Relaxed surfaces of LaSc3S6 (P21/m)

Miller indices refer to the conventional cell with roughly a = 10.8 Å, b = 3.8 Å, c = 10.9 Å, beta = 109.6°. A slab's termination, or an adsorbate's site, needn't be the most stable one. Unless it was free, the lattice is the bulk crystal's, which may come from another functional.

A (30-1) slab (6 La, 36 S and 18 Sc atoms), relaxed in r2SCAN+rVV10:
60
Lattice="3.8234 0 0 0 30.8259 0 0 0 25.757" pbc="T T F"
S 2.868 9.779 7.834
S 0.956 25.319 8.128
S 2.868 28.796 8.152
S 2.868 21.828 8.326
S 2.868 5.767 8.426
S 2.868 2.363 8.63
Sc 0.956 4.049 8.955
La 0.956 8.068 9.004
Sc 2.868 24.265 9.327
Sc 0.956 27.572 9.312
La 2.868 12.08 9.373
S 0.956 14.445 9.378
S 0.956 17.982 9.439
Sc 2.868 16.356 9.58
Sc 2.868 30.822 9.617
Sc 0.956 20.971 9.66
S 0.956 10.507 10.733
S 0.956 29.767 10.781
S 0.956 23.171 10.944
S 2.868 26.453 10.898
S 2.868 7.765 11.327
S 2.868 20.239 11.43
S 0.956 4.525 11.478
S 2.868 1.33 11.894
S 2.868 16.241 12.02
S 2.868 12.834 12.145
Sc 0.956 14.428 12.418
Sc 2.868 10.177 12.642
La 0.956 18.481 12.653
Sc 0.956 6.787 12.787
Sc 2.868 3.58 12.97
Sc 0.956 0.19 13.115
La 2.868 22.712 13.104
Sc 2.868 26.765 13.339
S 0.956 28.359 13.612
S 0.956 24.952 13.737
S 0.956 9.037 13.863
S 2.868 5.842 14.279
S 0.956 20.954 14.327
S 0.956 2.603 14.43
S 2.868 18.022 14.813
S 0.956 14.74 14.859
S 2.868 11.426 14.976
S 2.868 30.686 15.024
Sc 0.956 10.371 16.14
Sc 2.868 20.222 16.097
Sc 0.956 24.837 16.177
S 2.868 23.212 16.318
Sc 2.868 13.621 16.445
Sc 0.956 16.928 16.43
S 2.868 26.748 16.379
La 0.956 29.113 16.384
La 2.868 2.3 16.753
Sc 2.868 6.319 16.802
S 0.956 8.005 17.127
S 0.956 4.6 17.331
S 0.956 19.365 17.431
S 0.956 12.397 17.605
S 2.868 15.874 17.629
S 0.956 0.588 17.923

A (20-1) slab (4 La, 24 S and 12 Sc atoms), relaxed in r2SCAN+rVV10 with the first 13 atoms held:
40
Lattice="3.8234 0 0 0 20.8336 0 0 0 26.8908" pbc="T T F"
Sc 2.868 2.248 11.641
Sc 0.956 5.536 12.347
Sc 2.868 8.96 12.763
S 2.868 11.582 12.844
S 0.956 0.977 12.899
S 2.868 18.972 13.084
Sc 0.956 13.158 13.21
S 2.868 14.974 13.301
S 2.868 4.2 13.447
S 0.956 7.629 13.807
La 0.956 17.063 14.154
La 2.868 0.261 15.098
S 2.868 9.695 15.445
S 2.868 9.447 7.978
La 0.956 7.75 9.051
La 2.868 11.484 9.967
S 2.868 0.048 10.156
S 0.956 13.66 10.331
S 0.956 3.627 10.598
S 0.956 17.066 10.8
S 2.868 6.825 10.942
Sc 2.868 15.509 10.892
S 0.956 9.702 10.989
Sc 0.956 19.848 11.373
S 0.956 13.005 15.664
S 0.956 2.428 15.94
S 0.956 19.182 16.022
S 2.868 16.273 16.188
Sc 2.868 4.32 16.391
Sc 0.956 8.487 16.385
S 0.956 5.966 16.714
Sc 2.868 11.691 17.146
Sc 0.956 14.998 17.617
Sc 2.868 18.33 17.786
S 0.956 10.301 18.115
S 2.868 0.086 18.21
Sc 0.956 1.846 18.345
S 2.868 13.738 18.617
S 2.868 3.45 18.729
S 0.956 17.214 18.946

A (113) slab (10 La, 60 S and 30 Sc atoms), relaxed in r2SCAN+rVV10:
100
Lattice="11.3376 0 0 0.4562 15.8135 0 0 0 27.6966" pbc="T T F"
S 7.127 7.55 7.738
S 2.557 15.334 7.779
S 3.309 4.951 7.874
La 2.125 2.337 8.134
S 4.901 1.744 8.341
Sc 5.585 5.871 8.445
S 10.177 0.927 8.5
S 6.7 13.897 8.741
Sc 4.594 15.31 9.057
Sc 8.576 15.464 9.074
S 0.392 3.89 9.723
S 8.671 10.669 9.655
S 10.552 7.313 9.783
Sc 6.899 8.837 9.754
La 1.998 6.327 9.973
S 4.687 7.422 10.057
Sc 10.95 9.713 10.142
S 0.662 12.13 10.099
S 6.668 4.579 10.243
Sc 9.571 2.682 10.3
La 1.035 15.021 10.26
S 7.388 1.429 10.506
S 2.079 9.134 10.519
Sc 5.073 2.648 10.704
S 2.731 1.294 10.824
Sc 7.333 12.467 10.82
Sc 2.929 11.453 10.918
S 3.673 13.848 10.862
S 9.432 14.154 10.941
S 5.454 10.713 10.959
S 10.546 1.197 12.022
S 3.681 4.437 11.997
Sc 5.627 6.14 12.002
S 7.514 7.89 12.049
S 9.464 4.444 12.189
Sc 9.927 6.92 12.156
La 1.048 3.409 12.484
S 6.408 14.25 12.504
S 10.664 9.434 12.586
Sc 7.805 0.128 12.653
S 1.006 6.339 12.827
La 10.855 12.421 12.84
Sc 4.059 15.569 12.869
S 5.458 1.559 12.983
Sc 1.78 8.77 13.106
S 2.221 11.232 13.225
Sc 6.088 9.729 13.292
S 8.07 11.44 13.289
S 1.546 14.494 13.274
S 4.232 7.97 13.425
S 6.273 5.107 14.271
S 2.434 1.637 14.408
Sc 4.416 3.348 14.405
S 9.415 14.397 14.423
S 8.283 1.845 14.471
Sc 8.725 4.308 14.591
S 5.047 11.519 14.713
Sc 6.902 13.322 14.827
La 10.987 0.656 14.856
S 9.498 6.739 14.87
Sc 2.699 12.95 15.043
S 11.178 3.643 15.111
La 9.456 9.669 15.212
S 4.553 14.641 15.192
Sc 0.577 6.157 15.541
S 1.041 8.633 15.508
S 2.99 5.187 15.648
Sc 4.878 6.937 15.695
S 6.823 8.641 15.7
S 11.296 11.881 15.674
S 5.05 2.364 16.738
Sc 7.575 1.625 16.779
S 1.529 14.737 16.756
S 7.288 15.043 16.834
Sc 3.171 0.611 16.877
S 7.773 11.784 16.873
Sc 5.432 10.429 16.993
S 8.425 3.943 17.178
S 3.116 11.649 17.191
Sc 0.933 10.395 17.397
La 9.926 13.87 17.437
S 3.836 8.499 17.454
S 9.843 0.948 17.598
Sc 10.892 3.365 17.554
S 5.817 5.655 17.64
La 8.507 6.75 17.724
Sc 3.606 4.241 17.942
S 11.29 5.764 17.914
S 1.833 2.409 18.041
S 10.112 9.187 17.974
Sc 2.385 13.427 18.622
Sc 6.367 13.581 18.639
S 4.261 14.994 18.956
S 11.665 12.151 19.197
Sc 4.919 7.207 19.252
S 5.604 11.334 19.355
La 8.379 10.741 19.563
S 7.195 8.126 19.822
S 8.404 13.557 19.918
S 3.377 5.527 19.959

A (10-1) slab (4 La, 24 S and 12 Sc atoms), relaxed in r2SCAN+rVV10 with the first 20 atoms held:
40
Lattice="3.8234 0 0 0 12.4607 0 0 0 31.8514" pbc="T T F"
S 0.956 0.527 12.336
S 2.868 6.977 12.341
La 0.956 4.795 12.504
Sc 2.868 11.312 12.769
S 0.956 9.628 13.372
S 2.868 3.217 14.194
Sc 0.956 1.533 14.798
La 2.868 8.05 15.063
S 0.956 5.868 15.226
S 2.868 12.318 15.23
Sc 2.868 4.461 16.621
S 0.956 9.583 16.718
S 0.956 2.813 17.005
Sc 2.868 11.191 17.568
S 2.868 6.803 17.803
S 0.956 0.004 18.565
Sc 0.956 8.077 18.8
S 2.868 3.993 19.363
S 2.868 9.684 19.65
Sc 0.956 2.346 19.747
S 0.956 9.422 7.373
S 0.956 3.432 7.843
Sc 2.868 10.559 8.17
S 2.868 0.487 8.799
Sc 2.868 4.735 8.806
Sc 0.956 1.766 9.73
S 0.956 6.251 9.663
S 2.868 9.914 10.584
S 2.868 3.302 10.84
Sc 0.956 8.314 11.077
S 0.956 6.848 21.034
S 2.868 0.897 21.089
La 0.956 11.16 21.439
Sc 2.868 5.238 21.611
S 0.956 3.589 22.245
S 2.868 9.517 23.038
Sc 0.956 7.778 23.338
La 2.868 1.891 23.666
S 2.868 6.222 23.977
S 0.956 0.063 24.101
